Hexagonal Y3CuZn3Si2 from first principles

Y3CuZn3Si2 was modelled from Y3PtZn3Si2 (P-62m; itself a constructed crystal) by replacing Pt by Cu.

Our DFT code relaxed the cell in r2SCAN, with our DFT code's soft PAW datasets, plane waves to 500 eV, Gaussian smearing of 0.1 eV. A copy was also relaxed with PBEsol (our DFT code) and the machine-learned potential PET-OMat-S.

Computing times, on virtual CPUs of a shared AMD EPYC server
Method | k-points | One run
r2SCAN (our DFT code) | 6×6×8 | 66 s on 1 CPU
PBEsol (our DFT code) | 6×6×8 | 38 s on 1 CPU
SCAN+rVV10 (VASP) | 6×6×8 | not given
r2SCAN+rVV10 (VASP) | 6×6×8 | not given
HSE06 (our DFT code) | 6×6×8 | 78 s on 8 CPUs
PET-OMat-S | n/a | under 1 s on 1 CPU
One run is the wall time to compute the 9-atom cell from scratch, at fixed geometry with those k-points, plus any analysis of its bands, orbitals and charges, which differs between methods.

The resistivity is only the part that phonons cause in a perfect, ordered crystal, by the Boltzmann equation with harmonic phonons and no thermal expansion. In tests, half of 74 compounds measured 1.1 to 2 times r2SCAN's value, or 1.2 to 2.1 times PBEsol's, in part from their defects. A quarter measured more, carbides often several times as much, and a few about a third less than was computed. The mean over directions is the inverse of the mean conductivity, and is near a polycrystal's value.

The crystal is hexagonal (P-62m). Its primitive cell in POSCAR format:
Y3CuZn3Si2
1.0
6.765 0 0
-3.3825 5.8587 0
0 0 4.2352
Si Zn Y Cu
2 3 3 1
Direct
0.3333 0.6667 0.5
0.6667 0.3333 0.5
0.764 0 0.5
0.236 0.236 0.5
0 0.764 0.5
0.4148 0 0
0.5852 0.5852 0
0 0.4148 0
0 0 0

At 0 K, r2SCAN finds no imaginary vibration in a supercell of 108 atoms.

Property | Method and value
Formation energy (eV/atom) | r2SCAN gives −0.635, PBEsol gives −0.624, PET-OMat-S gives −0.592
Volume per atom (Å³) | r2SCAN gives 18.65, PBEsol gives 18.10, PET-OMat-S gives 18.93
Resistivity from phonons at 300 K (mean over directions), in μΩ cm | r2SCAN gives 38.9, PBEsol gives 36.6
Bulk modulus (GPa) | PBEsol gives 95, PET-OMat-S gives 81

It has no band gap in r2SCAN, and the states at the Fermi level are mainly Y d. It has none in HSE06 either.